Relaxed crystal structures

Mn2FeRu5 (Amm2), relaxed in r2SCAN:
{"group": "Amm2", "cell": {"a": 4.288, "b": 5.428, "c": 9.145}, "sites": [["Mn", "2a", 0, 0, 0], ["Fe", "2a", 0, 0, 0.5066], ["Ru", "4d", 0, 0.2484, 0.25], ["Mn", "2b", 0.5, 0, 0.329], ["Ru", "2b", 0.5, 0, 0.8319], ["Ru", "4e", 0.5, 0.2468, 0.5808]]}

Mn2FeOs5 (Amm2), relaxed in r2SCAN:
{"group": "Amm2", "cell": {"a": 4.284, "b": 5.425, "c": 9.212}, "sites": [["Mn", "2a", 0, 0, 0], ["Fe", "2a", 0, 0, 0.5024], ["Os", "4d", 0, 0.245, 0.2467], ["Mn", "2b", 0.5, 0, 0.3256], ["Os", "2b", 0.5, 0, 0.8314], ["Os", "4e", 0.5, 0.2471, 0.5772]]}

Mn3FeOs4 (Im-3m), relaxed in r2SCAN:
{"group": "Im-3m", "cell": {"a": 5.984}, "sites": [["Fe", "2a", 0, 0, 0], ["Mn", "6b", 0, 0.5, 0.5], ["Os", "8c", 0.25, 0.25, 0.25]]}

Mn3FeOs4 (Amm2), relaxed in r2SCAN:
{"group": "Amm2", "cell": {"a": 4.296, "b": 5.476, "c": 9.006}, "sites": [["Mn", "2a", 0, 0, 0], ["Fe", "2a", 0, 0, 0.5029], ["Os", "4d", 0, 0.2487, 0.2462], ["Mn", "2b", 0.5, 0, 0.3217], ["Mn", "2b", 0.5, 0, 0.8214], ["Os", "4e", 0.5, 0.2462, 0.5749]]}

Mn3FeOs4 (P4/mmm), relaxed in r2SCAN:
{"group": "P4/mmm", "cell": {"a": 3.805, "c": 7.318}, "sites": [["Fe", "1a", 0, 0, 0], ["Mn", "1c", 0.5, 0.5, 0], ["Mn", "1b", 0, 0, 0.5], ["Mn", "1d", 0.5, 0.5, 0.5], ["Os", "4i", 0, 0.5, 0.2461]]}

Mn2FeIr5 (Amm2), relaxed in r2SCAN:
{"group": "Amm2", "cell": {"a": 4.315, "b": 5.474, "c": 9.268}, "sites": [["Mn", "2a", 0, 0, 0], ["Fe", "2a", 0, 0, 0.4991], ["Ir", "4d", 0, 0.2505, 0.2501], ["Mn", "2b", 0.5, 0, 0.3221], ["Ir", "2b", 0.5, 0, 0.8294], ["Ir", "4e", 0.5, 0.2449, 0.5725]]}

MnFeOs2 (Cmcm), relaxed in r2SCAN:
{"group": "Cmcm", "cell": {"a": 5.469, "b": 8.942, "c": 4.277}, "sites": [["Mn", "4c", 0, 0.842, 0.25], ["Fe", "4c", 0, 0.3393, 0.25], ["Os", "8g", 0.2553, 0.0873, 0.25]]}

MnFeOs2 (Ama2), relaxed in r2SCAN:
{"group": "Ama2", "cell": {"a": 4.291, "b": 9.308, "c": 5.283}, "sites": [["Mn", "4b", 0.25, 0.8332, 0], ["Fe", "4b", 0.25, 0.0769, 0.263], ["Os", "4b", 0.25, 0.332, -0.0016], ["Os", "4b", 0.25, 0.086, 0.7517]]}

Mn2FeRu5 (P4/mmm), relaxed in r2SCAN:
{"group": "P4/mmm", "cell": {"a": 3.815, "c": 7.341}, "sites": [["Fe", "1a", 0, 0, 0], ["Mn", "1c", 0.5, 0.5, 0], ["Ru", "1b", 0, 0, 0.5], ["Mn", "1d", 0.5, 0.5, 0.5], ["Ru", "4i", 0, 0.5, 0.2448]]}
